Relaxed structures: I4/mmm Pt2Si(101) on Fd-3m LaMg2(111)

7 cells of Pt2Si(101) on 3 of LaMg2(111), with [1-5-1] along [1-21]; the film is strained by +3.0% and −1.6% in the plane and −0.7% along its normal. The learned potential PET-MAD placed the film on the substrate, for up to three pairs of terminations. DFT then relaxed up to 6 Å on each side of the interface, with the rest of the substrate held and the rest of the film rigid, and the same atoms of each slab alone.

The interface (18 La, 36 Mg, 56 Pt and 28 Si atoms), relaxed in r2SCAN+rVV10:
138
Lattice="0 10.7273 0 -9.2902 -5.3637 0 0 0 40.32" pbc="T T F"
Mg -7.761 -2.685 7.349
Mg -4.665 2.679 7.349
Mg -1.568 8.043 7.349
Mg -4.653 -2.683 7.351
Mg -3.108 -0.012 7.353
Mg -7.749 2.681 7.351
Mg -1.556 2.681 7.351
Mg -6.205 5.352 7.353
Mg -0.012 5.352 7.353
La -6.208 -0.005 9.141
La -0.014 -0.005 9.141
La -3.111 5.359 9.141
Mg -6.199 3.571 9.797
Mg -0.005 3.571 9.797
Mg -3.102 8.935 9.797
La -6.199 -3.573 10.35
La -3.103 1.791 10.35
La -0.006 7.154 10.35
Mg -7.742 -0.894 12.273
Mg -4.645 -0.894 12.273
Mg -1.548 -0.894 12.273
Mg -6.193 1.788 12.273
Mg 0 1.788 12.273
Mg -7.742 4.47 12.273
Mg -4.645 4.47 12.273
Mg -1.548 4.47 12.273
Mg -3.097 7.152 12.273
La -6.193 -3.576 14.169
La -3.097 1.788 14.169
La 0 7.152 14.169
Mg -6.193 0 14.801
Mg 0 0 14.801
Mg -3.097 5.364 14.801
La -9.286 -1.769 15.338
La -3.11 -1.793 15.444
La -6.194 3.562 15.476
Mg -6.144 -1.864 17.136
Mg -1.638 0.884 17.142
Mg -1.517 6.344 17.143
Mg -7.79 0.968 17.344
Mg -3.157 3.491 17.333
Mg -7.652 6.249 17.341
Mg -4.669 0.801 17.541
Mg -4.563 6.28 17.53
Mg -0.071 8.998 17.542
La -0.004 3.566 18.59
La -6.185 3.562 19.204
La -3.11 8.918 20.132
La -6.885 -0.847 20.22
La -0.384 1.004 20.218
La -2.037 5.178 20.212
Mg -3.979 1.82 20.502
Mg -8.807 2.541 20.517
Mg -5.809 6.349 20.507
Pt -0.008 3.559 21.88
Pt -6.636 1.336 22.004
Pt -4.064 4.294 21.979
Pt -7.909 5.052 22.005
Pt -5.289 -2.499 22.177
Pt -2.611 0.441 22.178
Pt -1.407 7.376 22.174
Si -7.524 -3.32 22.646
Si -8.865 0.489 22.642
Si -2.209 2.79 22.642
Si -4.869 -0.207 22.717
Si -6.2 3.559 22.669
Si -3.602 6.59 22.713
Si -0.832 9.654 22.713
Pt -7.131 -0.993 23.599
Pt -0.387 1.284 23.602
Pt -4.426 2.039 23.628
Pt -8.403 2.79 23.63
Pt -1.798 5.032 23.597
Pt -5.763 5.857 23.628
Pt -3.101 8.925 23.683
Pt -7.512 -3.312 25.197
Pt -4.888 -0.262 25.211
Pt -8.877 0.497 25.193
Pt -2.203 2.779 25.196
Pt -6.197 3.563 25.201
Pt -3.538 6.613 25.212
Pt -0.876 9.707 25.211
Si -7.089 -1.025 26.01
Si -0.433 1.266 26.013
Si -4.423 2.031 26.02
Si -8.406 2.792 26.02
Si -1.776 5.083 26.01
Si -5.756 5.861 26.02
Si -3.1 8.927 26.039
Pt -5.309 -2.568 26.812
Pt -2.655 0.497 26.812
Pt -6.637 1.263 26.812
Pt -0.001 3.562 26.812
Pt -3.982 4.328 26.812
Pt -7.964 5.094 26.812
Pt -1.328 7.393 26.812
Pt -6.956 -0.993 28.456
Pt -0.32 1.305 28.456
Pt -4.302 2.071 28.456
Pt -8.283 2.838 28.456
Pt -1.648 5.136 28.456
Pt -5.629 5.903 28.456
Pt -2.975 8.968 28.456
Si -5.183 -2.524 29.252
Si -9.165 -1.758 29.252
Si -2.529 0.541 29.252
Si -6.511 1.307 29.252
Si -3.856 4.372 29.252
Si -7.838 5.138 29.252
Si -1.202 7.437 29.252
Pt -7.382 -3.286 30.067
Pt -4.728 -0.221 30.067
Pt -8.709 0.545 30.067
Pt -2.073 2.844 30.067
Pt -6.055 3.61 30.067
Pt -3.401 6.675 30.067
Pt -0.746 9.74 30.067
Pt -5.156 -2.516 31.644
Pt -9.138 -1.75 31.644
Pt -2.502 0.549 31.644
Pt -6.483 1.315 31.644
Pt -3.829 4.38 31.644
Pt -7.811 5.146 31.644
Pt -1.175 7.445 31.644
Si -7.372 -3.283 32.601
Si -4.717 -0.218 32.601
Si -8.699 0.549 32.601
Si -2.063 2.847 32.601
Si -6.044 3.614 32.601
Si -3.39 6.678 32.601
Si -0.736 9.743 32.601
Pt -6.927 -0.983 33.047
Pt -0.291 1.315 33.047
Pt -4.272 2.082 33.047
Pt -8.254 2.848 33.047
Pt -1.618 5.147 33.047
Pt -5.6 5.913 33.047
Pt -2.945 8.978 33.047

The strained slab of I4/mmm Pt2Si(101) alone (56 Pt and 28 Si atoms), relaxed in r2SCAN+rVV10:
84
Lattice="0 10.7273 0 -9.2902 -5.3637 0 0 0 24" pbc="T T F"
Pt -5.31 -2.568 6.601
Pt -2.655 0.497 6.601
Pt -6.637 1.263 6.601
Pt -0.001 3.562 6.601
Pt -3.982 4.329 6.601
Pt -7.964 5.095 6.601
Pt -1.328 7.393 6.601
Si -7.523 -3.331 7.066
Si -4.869 -0.266 7.066
Si -8.85 0.5 7.066
Si -2.215 2.799 7.066
Si -6.196 3.565 7.066
Si -3.542 6.63 7.066
Si -0.887 9.695 7.066
Pt -7.078 -1.033 7.99
Pt -0.442 1.266 7.99
Pt -4.424 2.032 7.99
Pt -8.405 2.798 7.99
Pt -1.77 5.097 7.99
Pt -5.751 5.863 7.99
Pt -3.097 8.928 7.99
Pt -7.515 -3.329 9.571
Pt -4.861 -0.264 9.571
Pt -8.842 0.502 9.571
Pt -2.207 2.801 9.571
Pt -6.188 3.567 9.571
Pt -3.534 6.632 9.571
Pt -0.879 9.697 9.571
Si -7.067 -1.029 10.384
Si -0.432 1.27 10.384
Si -4.413 2.036 10.384
Si -8.395 2.802 10.384
Si -1.759 5.101 10.384
Si -5.74 5.867 10.384
Si -3.086 8.932 10.384
Pt -5.294 -2.561 11.179
Pt -9.275 -1.795 11.179
Pt -2.64 0.504 11.179
Pt -6.621 1.27 11.179
Pt -3.967 4.335 11.179
Pt -7.948 5.101 11.179
Pt -1.312 7.4 11.179
Pt -6.941 -0.986 12.823
Pt -0.305 1.312 12.823
Pt -4.286 2.079 12.823
Pt -8.268 2.845 12.823
Pt -1.632 5.144 12.823
Pt -5.614 5.91 12.823
Pt -2.959 8.975 12.823
Si -5.168 -2.517 13.619
Si -9.149 -1.751 13.619
Si -2.514 0.548 13.619
Si -6.495 1.314 13.619
Si -3.841 4.379 13.619
Si -7.822 5.146 13.619
Si -1.186 7.444 13.619
Pt -7.367 -3.279 14.434
Pt -4.712 -0.214 14.434
Pt -8.694 0.552 14.434
Pt -2.058 2.851 14.434
Pt -6.039 3.617 14.434
Pt -3.385 6.682 14.434
Pt -0.731 9.747 14.434
Pt -5.141 -2.509 16.011
Pt -9.122 -1.743 16.011
Pt -2.486 0.556 16.011
Pt -6.468 1.322 16.011
Pt -3.813 4.387 16.011
Pt -7.795 5.153 16.011
Pt -1.159 7.452 16.011
Si -7.356 -3.276 16.968
Si -4.702 -0.211 16.968
Si -8.683 0.556 16.968
Si -2.047 2.854 16.968
Si -6.029 3.621 16.968
Si -3.375 6.686 16.968
Si -0.72 9.751 16.968
Pt -6.911 -0.976 17.413
Pt -0.276 1.323 17.413
Pt -4.257 2.089 17.413
Pt -8.239 2.855 17.413
Pt -1.603 5.154 17.413
Pt -5.584 5.92 17.413
Pt -2.93 8.985 17.413

The interface (18 La, 36 Mg, 56 Pt and 28 Si atoms), relaxed in r2SCAN+rVV10:
138
Lattice="0 10.7273 0 -9.2902 -5.3637 0 0 0 40.32" pbc="T T F"
La -6.202 -0.009 7.284
La -3.106 5.355 7.284
La -0.009 10.718 7.284
Mg -6.2 3.571 7.608
Mg -0.007 3.571 7.608
Mg -3.103 8.934 7.608
La -6.191 -3.574 8.379
La -9.288 1.789 8.379
La -3.094 1.789 8.379
Mg -9.289 -3.576 10.221
Mg -7.743 -0.895 10.221
Mg -4.647 -0.898 10.226
Mg -1.55 -0.895 10.221
Mg -6.192 1.787 10.221
Mg -7.744 4.466 10.226
Mg -4.646 4.468 10.221
Mg -1.55 4.466 10.226
Mg -3.095 7.151 10.221
La -6.193 -3.576 12.105
La -3.097 1.788 12.105
La 0 7.152 12.105
Mg -6.193 0 12.737
Mg 0 0 12.737
Mg -3.097 5.364 12.737
La -3.097 -1.788 13.37
La -6.193 3.576 13.37
La 0 3.576 13.37
Mg -7.742 -4.47 15.266
Mg -6.193 -1.788 15.266
Mg -7.742 0.894 15.266
Mg -4.645 0.894 15.266
Mg -1.548 0.894 15.266
Mg -3.097 3.576 15.266
Mg -4.645 6.258 15.266
Mg -1.548 6.258 15.266
Mg 0 8.939 15.266
La -9.187 -1.766 16.987
La -6.239 3.505 17.236
La -3.214 -1.741 17.256
Mg -0.024 7.074 17.741
Mg -3.206 1.769 17.766
Mg -6.227 -3.55 17.957
La -3.138 5.542 18.216
La -9.149 5.087 18.389
Mg -1.272 2.42 19.627
Mg -0.498 5.188 20.138
La -5.657 0.36 20.163
Mg -1.723 7.864 20.196
Mg -7.959 2.589 20.313
Mg -6.247 4.993 20.341
Mg -7.89 -2.557 20.48
Mg -4.665 7.62 20.709
Mg -2.181 -0.09 20.809
Mg -3.518 3.554 20.79
Pt -2.781 5.947 21.927
Pt -8.109 -0.171 22.109
Pt -5.612 2.867 22.141
Pt -0.223 9.027 22.149
Pt -1.517 2.136 22.206
Pt -4.166 -0.948 22.329
Pt -6.786 6.699 22.331
Si -9.027 -4.785 22.707
Si -6.381 -1.709 22.836
Si -3.763 1.393 22.835
Si -1.056 4.43 22.827
Si -4.991 5.169 22.841
Si -7.757 2.095 22.94
Si -2.379 8.23 22.887
Pt -8.599 -2.454 23.742
Pt -3.288 3.69 23.716
Pt -0.649 6.694 23.728
Pt -1.935 -0.162 23.779
Pt -5.962 0.603 23.77
Pt -7.299 4.403 23.757
Pt -4.534 7.433 23.767
Pt -9.022 -4.751 25.32
Pt -6.36 -1.715 25.328
Pt -3.719 1.38 25.329
Pt -1.071 4.426 25.338
Pt -5.053 5.174 25.345
Pt -7.714 2.123 25.375
Pt -2.374 8.26 25.364
Si -8.575 -2.47 26.147
Si -1.934 -0.16 26.162
Si -5.92 0.589 26.161
Si -3.272 3.658 26.151
Si -7.267 4.435 26.151
Si -0.622 6.716 26.152
Si -4.598 7.481 26.162
Pt -4.152 -0.939 26.95
Pt -8.134 -0.172 26.95
Pt -1.498 2.127 26.95
Pt -5.479 2.893 26.95
Pt -2.825 5.958 26.95
Pt -6.806 6.724 26.95
Pt -0.171 9.023 26.95
Pt -8.453 -2.429 28.594
Pt -1.817 -0.13 28.594
Pt -5.799 0.636 28.594
Pt -3.144 3.701 28.594
Pt -7.126 4.468 28.594
Pt -0.49 6.766 28.594
Pt -4.472 7.533 28.594
Si -4.026 -0.894 29.389
Si -8.008 -0.128 29.389
Si -1.372 2.171 29.389
Si -5.353 2.937 29.389
Si -2.699 6.002 29.389
Si -6.68 6.768 29.389
Si -0.044 9.067 29.389
Pt -8.879 -4.721 30.205
Pt -6.225 -1.656 30.205
Pt -3.57 1.408 30.205
Pt -7.552 2.175 30.205
Pt -0.916 4.474 30.205
Pt -4.897 5.24 30.205
Pt -2.243 8.305 30.205
Pt -3.999 -0.886 31.782
Pt -7.98 -0.12 31.782
Pt -1.345 2.179 31.782
Pt -5.326 2.945 31.782
Pt -2.672 6.01 31.782
Pt -6.653 6.776 31.782
Pt -0.017 9.075 31.782
Si -8.868 -4.718 32.739
Si -6.214 -1.653 32.739
Si -3.56 1.412 32.739
Si -7.541 2.178 32.739
Si -0.905 4.477 32.739
Si -4.887 5.243 32.739
Si -2.233 8.308 32.739
Pt -8.424 -2.418 33.184
Pt -1.788 -0.12 33.184
Pt -5.769 0.646 33.184
Pt -3.115 3.711 33.184
Pt -7.097 4.478 33.184
Pt -0.461 6.776 33.184
Pt -4.442 7.543 33.184
